Relaxed point defects in HgZn4Te5 (I-4)

Each is one defect in a periodic cell, named by the atoms that it adds and removes. Nearby atoms may have rearranged, and its site needn't be the most stable one. Unless it was free, the lattice is the bulk crystal's, which may come from another functional.

One interstitial H atom (HHg5Te25Zn20, charge +1), loosely relaxed in r2SCAN:
51
Lattice="0 9.7949 0 -9.7949 0 0 -4.8974 4.8974 15.5203" pbc="T T T"
Zn -3.944 1.906 0.003
Zn -7.865 3.909 0.014
Zn -1.918 5.816 0.005
H -8.738 9.226 0.857
Te -5.941 2.823 1.454
Te -9.79 4.86 1.548
Te -3.831 6.885 1.463
Te -2.085 1.02 1.693
Te -7.511 8.593 1.839
Zn -10.744 2.959 3.12
Hg -4.863 4.839 3.132
Zn -2.955 8.744 3.111
Zn -6.75 1.024 3.186
Zn -8.849 6.676 3.215
Te -8.756 2.008 4.566
Te -10.821 7.72 4.583
Te -4.853 9.753 4.677
Te -2.823 3.813 4.772
Te -6.909 5.872 4.789
Zn -7.868 3.872 6.227
Zn -11.7 5.831 6.218
Zn -5.856 7.837 6.23
Hg -9.77 9.766 6.245
Zn -3.899 11.687 6.237
Te -5.924 2.812 7.662
Te -3.838 6.917 7.66
Te -9.785 4.862 7.766
Te -7.728 8.72 7.868
Te -11.829 10.793 7.866
Zn -10.765 2.94 9.307
Hg -4.895 4.879 9.288
Zn -8.81 6.786 9.309
Zn -2.958 8.783 9.309
Zn -6.81 10.746 9.303
Te -8.759 11.806 10.747
Te -10.819 7.712 10.762
Te -4.885 9.778 10.844
Te -12.646 3.824 10.942
Te -6.934 5.905 10.955
Zn -11.693 5.812 12.363
Zn -5.879 7.874 12.368
Hg -9.766 9.762 12.39
Zn -13.678 11.684 12.386
Zn -7.885 13.683 12.36
Te -13.613 6.975 13.809
Te -5.954 12.554 13.82
Te -9.783 4.873 13.954
Te -7.737 8.715 14.066
Te -11.833 10.79 14.056
Hg -5.413 5.146 15.085
Zn -10.659 12.682 15.441

One interstitial H atom (HHg5Te25Zn20, charge -1), loosely relaxed in r2SCAN:
51
Lattice="0 9.7949 0 -9.7949 0 0 -4.8974 4.8974 15.5203" pbc="T T T"
Zn -7.593 4.589 0.576
Te -3.967 6.922 1.437
Te -5.897 2.796 1.498
Te -10.048 4.833 1.54
Te -2.09 0.95 1.643
H -7.075 5.774 1.628
Te -7.813 8.838 1.563
Zn -8.244 6.475 2.632
Zn -1.014 2.863 3.108
Zn -2.944 8.701 3.124
Zn -6.826 10.726 3.112
Hg -4.776 4.801 3.169
Te -10.725 7.637 4.428
Te -8.767 2.009 4.559
Te -4.894 9.745 4.647
Te -2.786 3.788 4.841
Te -6.88 5.862 4.808
Hg -9.892 9.676 6.096
Zn -7.893 3.881 6.214
Zn -11.677 5.925 6.155
Zn -5.894 7.86 6.218
Zn -3.944 11.657 6.223
Te -3.855 6.935 7.635
Te -5.951 2.808 7.668
Te -9.81 4.882 7.763
Te -7.794 8.746 7.83
Te -11.845 10.785 7.851
Zn -10.795 2.947 9.302
Hg -4.897 4.893 9.272
Zn -8.818 6.807 9.303
Zn -2.991 8.796 9.307
Zn -6.855 10.732 9.299
Te -10.864 7.693 10.738
Te -4.937 9.76 10.841
Te -8.787 11.813 10.755
Te -12.678 3.835 10.944
Te -6.945 5.915 10.941
Zn -7.892 3.91 12.382
Zn -11.829 5.867 12.425
Zn -5.818 7.802 12.437
Hg -9.825 9.73 12.384
Zn -4.001 11.703 12.378
Te -9.805 4.927 13.911
Te -13.589 7.083 13.914
Te -5.976 12.65 13.864
Te -7.772 8.721 14.021
Te -11.858 10.888 13.972
Hg -4.927 5.041 15.38
Zn -8.822 6.8 15.511
Zn -6.963 10.786 15.465
Zn -10.832 12.839 15.459

One interstitial H atom (HHg5Te25Zn20, atomic moments summing to 0.6 μB), relaxed in r2SCAN:
51
Lattice="0 9.7949 0 -9.7949 0 0 -4.8974 4.8974 15.5203" pbc="T T T"
H -8.709 9.215 0.887
Te -5.968 2.828 1.447
Te -3.786 6.888 1.448
Te -9.786 4.858 1.543
Te -2.142 1.051 1.67
Te -7.334 8.514 1.963
Zn -0.99 2.947 3.098
Hg -4.874 4.863 3.095
Zn -2.962 8.792 3.099
Zn -8.812 6.683 3.19
Zn -6.74 10.793 3.176
Te -8.764 2.007 4.54
Te -10.816 7.715 4.553
Te -4.84 9.771 4.712
Te -2.84 3.828 4.77
Te -6.912 5.839 4.813
Zn -7.878 3.846 6.23
Zn -11.712 5.845 6.201
Zn -5.862 7.833 6.215
Hg -9.773 9.761 6.205
Zn -3.886 11.692 6.246
Te -5.925 2.809 7.667
Te -3.845 6.918 7.66
Te -9.798 4.865 7.756
Te -7.735 8.724 7.853
Te -11.818 10.793 7.864
Zn -10.784 2.947 9.305
Hg -4.895 4.877 9.299
Zn -8.816 6.792 9.298
Zn -2.962 8.786 9.307
Zn -6.818 10.746 9.301
Te -8.78 11.807 10.729
Te -10.819 7.719 10.753
Te -4.893 9.781 10.827
Te -6.952 5.903 10.942
Te -12.653 3.833 10.951
Zn -11.733 5.853 12.383
Zn -5.895 7.874 12.36
Hg -9.793 9.778 12.407
Zn -3.934 11.697 12.396
Zn -7.912 13.683 12.36
Te -13.654 7.004 13.78
Te -5.999 12.562 13.783
Te -9.809 4.88 13.946
Te -7.756 8.713 14.052
Te -11.852 10.823 14.056
Hg -5.113 4.983 15.326
Zn -8.869 6.807 15.512
Zn -12.777 8.804 15.496
Zn -6.791 10.716 15.49
Zn -10.657 12.696 15.469
